Relaxed structures: F-43m LiAlGe(110) on C2/m Ga2O3(100)

3 cells of LiAlGe(110) on 4 of Ga2O3(100), with [001] along [001]; the film is strained by −2.4% and −3.7% in the plane and +1.1% along its normal. The learned potential PET-MAD placed the film on the substrate, for up to three pairs of terminations. DFT then relaxed up to 6 Å on each side of the interface, with the rest of the substrate held and the rest of the film rigid, and the same atoms of each slab alone.

The interface (33 Al, 64 Ga, 33 Ge, 33 Li and 96 O atoms), relaxed in r2SCAN+rVV10:
259
Lattice="0 5.807 0 -12.1587 0 0 0 0 60.48" pbc="T T F"
O -10.641 1.219 7.42
O -7.601 1.219 7.42
O -4.562 1.219 7.42
O -1.522 1.219 7.42
O -10.639 4.522 7.438
O -7.599 4.522 7.438
O -4.56 4.522 7.438
O -1.52 4.522 7.438
Ga -9.121 5.777 7.697
Ga -6.081 5.777 7.697
Ga -3.042 5.777 7.697
Ga -0.002 5.777 7.697
Ga -10.639 2.866 8.298
Ga -7.6 2.866 8.298
Ga -4.56 2.866 8.298
Ga -1.52 2.866 8.298
O -9.12 2.854 9.359
O -6.08 2.854 9.359
O -3.04 2.854 9.359
O 0 2.854 9.359
O -9.119 5.8 9.588
O -6.079 5.8 9.588
O -3.04 5.8 9.588
O 0 5.8 9.588
Ga -10.639 5.769 10.602
Ga -7.599 5.769 10.602
Ga -4.559 5.769 10.602
Ga -1.52 5.769 10.602
Ga -9.121 2.958 11.308
Ga -6.081 2.958 11.308
Ga -3.042 2.958 11.308
Ga -0.002 2.958 11.308
O -10.641 4.153 11.443
O -7.601 4.153 11.443
O -4.561 4.153 11.443
O -1.522 4.153 11.443
O -10.64 1.573 11.513
O -7.6 1.573 11.513
O -4.561 1.573 11.513
O -1.521 1.573 11.513
O -9.119 2.749 13.332
O -6.079 2.749 13.332
O -3.04 2.749 13.332
O 0 2.749 13.332
O -9.119 0.141 13.42
O -6.079 0.141 13.42
O -3.04 0.141 13.42
O 0 0.141 13.42
Ga -10.639 1.353 13.5
Ga -7.599 1.353 13.5
Ga -4.559 1.353 13.5
Ga -1.52 1.353 13.5
Ga -9.119 4.341 14.307
Ga -6.079 4.341 14.307
Ga -3.04 4.341 14.307
Ga 0 4.341 14.307
O -10.639 4.299 15.346
O -7.599 4.299 15.346
O -4.559 4.299 15.346
O -1.52 4.299 15.346
O -10.639 1.485 15.43
O -7.599 1.485 15.43
O -4.559 1.485 15.43
O -1.52 1.485 15.43
Ga -9.119 1.442 16.469
Ga -6.079 1.442 16.469
Ga -3.04 1.442 16.469
Ga 0 1.442 16.469
Ga -10.639 4.431 17.276
Ga -7.599 4.431 17.276
Ga -4.559 4.431 17.276
Ga -1.52 4.431 17.276
O -9.119 3.035 17.444
O -6.079 3.035 17.444
O -3.04 3.035 17.444
O 0 3.035 17.444
O -9.119 5.643 17.356
O -6.079 5.643 17.356
O -3.04 5.643 17.356
O 0 5.643 17.356
O -10.639 4.206 19.273
O -7.599 4.206 19.273
O -4.559 4.206 19.273
O -1.52 4.206 19.273
O -10.639 1.599 19.361
O -7.599 1.599 19.361
O -4.559 1.599 19.361
O -1.52 1.599 19.361
Ga -9.119 2.811 19.441
Ga -6.079 2.811 19.441
Ga -3.04 2.811 19.441
Ga 0 2.811 19.441
Ga -10.639 5.799 20.249
Ga -7.599 5.799 20.249
Ga -4.559 5.799 20.249
Ga -1.52 5.799 20.249
O -9.119 5.756 21.287
O -6.079 5.756 21.287
O -3.04 5.756 21.287
O 0 5.756 21.287
O -9.119 2.943 21.371
O -6.079 2.943 21.371
O -3.04 2.943 21.371
O 0 2.943 21.371
Ga -10.639 2.9 22.41
Ga -7.599 2.9 22.41
Ga -4.559 2.9 22.41
Ga -1.52 2.9 22.41
Ga -9.119 0.081 23.218
Ga -6.079 0.081 23.218
Ga -3.04 0.081 23.218
Ga 0 0.081 23.218
O -10.639 1.293 23.298
O -7.599 1.293 23.298
O -4.559 1.293 23.298
O -1.52 1.293 23.298
O -10.639 4.492 23.386
O -7.599 4.492 23.386
O -4.559 4.492 23.386
O -1.52 4.492 23.386
O -3.034 3.037 25.246
O -3.032 5.64 25.177
O -12.095 5.677 25.213
O -6.145 5.663 25.195
O -12.087 3.049 25.301
O -6.15 3.034 25.265
Ga -4.584 4.215 25.313
Ga -1.497 4.226 25.318
O -9.126 5.695 25.297
Ga -10.627 4.296 25.424
Ga -7.607 4.282 25.41
O -9.125 3.058 25.463
Ga -3.029 1.425 26.119
Ga -6.171 1.44 26.165
Ga -12.091 1.451 26.2
Ga -9.126 1.448 26.372
O -4.604 1.417 27.073
O -1.486 1.432 27.134
O -4.621 4.4 27.166
O -1.464 4.407 27.176
O -10.664 1.409 27.434
O -7.582 1.385 27.408
O -10.648 4.443 27.432
O -7.554 4.406 27.382
Ga -3.044 4.38 28.097
Ga -5.996 4.332 28.359
Ga -9.08 4.419 28.402
Ga -0.082 4.392 28.357
O -3.058 0.176 28.913
Ga -4.463 1.438 28.954
Ga -1.67 1.469 29.046
O -3.081 2.804 28.971
O -5.901 2.71 29.244
O -0.209 2.787 29.274
Ga -7.552 1.603 29.391
Ga -10.733 1.764 29.372
O -9.106 2.825 29.352
O -5.628 5.67 29.597
O -0.47 5.69 29.606
O -8.867 5.714 29.684
Li -5.127 2.939 31.154
Li -0.824 2.915 31.21
Al -0.874 0.041 31.435
Al -5.125 0.068 31.419
Li -9.056 2.939 31.363
Ge -2.978 1.358 31.528
Al -9.002 0.007 31.55
Ge -11.006 1.338 31.741
Ge -7.085 1.431 31.799
Al -2.971 2.813 33.54
Ge -4.984 4.299 33.481
Ge -0.942 4.271 33.485
Ge -9.043 4.298 33.602
Li -2.956 5.75 33.594
Al -11.054 2.878 33.661
Al -7.022 2.909 33.71
Li -11.072 5.704 33.702
Li -7.023 5.731 33.707
Ge -11.085 1.41 35.74
Ge -2.963 1.423 35.718
Li -9.046 2.879 35.73
Li -4.968 2.909 35.684
Li -0.953 2.902 35.684
Al -9.044 5.776 35.715
Al -4.971 5.757 35.68
Al -0.955 5.75 35.68
Ge -7.001 1.413 35.758
Al -11.069 2.847 37.839
Al -7.016 2.847 37.839
Al -2.963 2.847 37.839
Ge -9.043 4.316 37.839
Ge -4.99 4.316 37.839
Ge -0.937 4.316 37.839
Li -11.069 5.793 37.839
Li -7.016 5.793 37.839
Li -2.963 5.793 37.839
Ge -11.069 1.412 39.966
Ge -7.016 1.412 39.966
Ge -2.963 1.412 39.966
Li -9.043 2.889 39.966
Li -4.99 2.889 39.966
Li -0.937 2.889 39.966
Al -9.043 5.75 39.966
Al -4.99 5.75 39.966
Al -0.937 5.75 39.966
Al -11.069 2.847 42.092
Al -7.016 2.847 42.092
Al -2.963 2.847 42.092
Ge -9.043 4.316 42.092
Ge -4.99 4.316 42.092
Ge -0.937 4.316 42.092
Li -11.069 5.793 42.092
Li -7.016 5.793 42.092
Li -2.963 5.793 42.092
Ge -11.069 1.412 44.218
Ge -7.016 1.412 44.218
Ge -2.963 1.412 44.218
Li -9.043 2.889 44.218
Li -4.99 2.889 44.218
Li -0.937 2.889 44.218
Al -9.043 5.75 44.218
Al -4.99 5.75 44.218
Al -0.937 5.75 44.218
Al -11.069 2.847 46.344
Al -7.016 2.847 46.344
Al -2.963 2.847 46.344
Ge -9.043 4.316 46.344
Ge -4.99 4.316 46.344
Ge -0.937 4.316 46.344
Li -11.069 5.793 46.345
Li -7.016 5.793 46.345
Li -2.963 5.793 46.345
Ge -11.069 1.423 48.451
Ge -7.016 1.423 48.451
Ge -2.963 1.423 48.451
Li -9.043 2.9 48.472
Li -4.99 2.9 48.472
Li -0.937 2.9 48.472
Al -9.043 5.757 48.469
Al -4.99 5.757 48.469
Al -0.937 5.757 48.469
Li -11.07 5.768 50.547
Li -7.017 5.768 50.547
Li -2.965 5.768 50.547
Ge -9.043 4.276 50.602
Ge -4.991 4.276 50.602
Ge -0.938 4.276 50.602
Al -11.07 2.78 50.668
Al -7.017 2.78 50.668
Al -2.964 2.78 50.668
Al -9.044 0.335 52.266
Al -4.992 0.335 52.266
Al -0.939 0.335 52.266
Ge -11.07 1.492 52.862
Ge -7.017 1.492 52.862
Ge -2.965 1.492 52.862
Li -9.044 3.09 53.071
Li -4.991 3.09 53.071
Li -0.938 3.09 53.071

The strained slab of F-43m LiAlGe(110) alone (33 Al, 33 Ge and 33 Li atoms), relaxed in r2SCAN+rVV10:
99
Lattice="0 5.807 0 -12.1587 0 0 0 0 35.84" pbc="T T F"
Li -9.042 3.088 6.919
Li -4.989 3.088 6.919
Li -0.936 3.088 6.919
Ge -11.068 1.494 7.119
Ge -7.015 1.494 7.118
Ge -2.962 1.494 7.118
Al -9.041 0.317 7.71
Al -4.989 0.317 7.71
Al -0.936 0.317 7.71
Al -11.067 2.79 9.348
Al -7.015 2.79 9.348
Al -2.962 2.79 9.348
Ge -9.041 4.268 9.387
Ge -4.988 4.268 9.387
Ge -0.935 4.268 9.387
Li -11.068 5.756 9.48
Li -7.015 5.756 9.48
Li -2.962 5.756 9.48
Ge -11.067 1.415 11.546
Ge -7.014 1.415 11.546
Ge -2.961 1.415 11.546
Li -9.041 2.897 11.539
Li -4.988 2.897 11.539
Li -0.935 2.897 11.539
Al -9.04 5.751 11.552
Al -4.988 5.751 11.552
Al -0.935 5.751 11.552
Al -11.066 2.839 13.672
Al -7.014 2.839 13.672
Al -2.961 2.839 13.672
Ge -9.04 4.308 13.672
Ge -4.987 4.308 13.672
Ge -0.934 4.308 13.672
Li -11.067 5.785 13.672
Li -7.014 5.785 13.672
Li -2.961 5.785 13.672
Ge -11.067 1.404 15.798
Ge -7.014 1.404 15.798
Ge -2.961 1.404 15.798
Li -9.04 2.881 15.798
Li -4.987 2.881 15.798
Li -0.934 2.881 15.798
Al -9.04 5.742 15.798
Al -4.987 5.742 15.798
Al -0.934 5.742 15.798
Al -11.066 2.839 17.925
Al -7.014 2.839 17.925
Al -2.961 2.839 17.925
Ge -9.04 4.308 17.925
Ge -4.987 4.308 17.925
Ge -0.934 4.308 17.925
Li -11.067 5.785 17.925
Li -7.014 5.785 17.925
Li -2.961 5.785 17.925
Ge -11.067 1.404 20.051
Ge -7.014 1.404 20.051
Ge -2.961 1.404 20.051
Li -9.04 2.881 20.051
Li -4.987 2.881 20.051
Li -0.934 2.881 20.051
Al -9.04 5.742 20.051
Al -4.987 5.742 20.051
Al -0.934 5.742 20.051
Al -11.066 2.839 22.177
Al -7.014 2.839 22.177
Al -2.961 2.839 22.177
Ge -9.04 4.308 22.177
Ge -4.987 4.308 22.177
Ge -0.934 4.308 22.177
Li -11.067 5.785 22.177
Li -7.014 5.785 22.177
Li -2.961 5.785 22.177
Ge -11.067 1.415 24.284
Ge -7.014 1.415 24.284
Ge -2.961 1.415 24.284
Li -9.04 2.892 24.305
Li -4.987 2.892 24.305
Li -0.934 2.892 24.305
Al -9.04 5.749 24.302
Al -4.987 5.749 24.302
Al -0.934 5.749 24.302
Ge -9.041 4.268 26.434
Ge -4.988 4.268 26.434
Ge -0.935 4.268 26.434
Li -11.068 5.76 26.38
Li -7.015 5.76 26.38
Li -2.962 5.76 26.38
Al -11.067 2.772 26.501
Al -7.015 2.772 26.501
Al -2.962 2.772 26.501
Al -9.042 0.327 28.099
Al -4.989 0.327 28.099
Al -0.936 0.327 28.099
Ge -11.068 1.484 28.695
Ge -7.015 1.484 28.695
Ge -2.962 1.484 28.695
Li -9.041 3.082 28.904
Li -4.988 3.082 28.904
Li -0.935 3.082 28.904
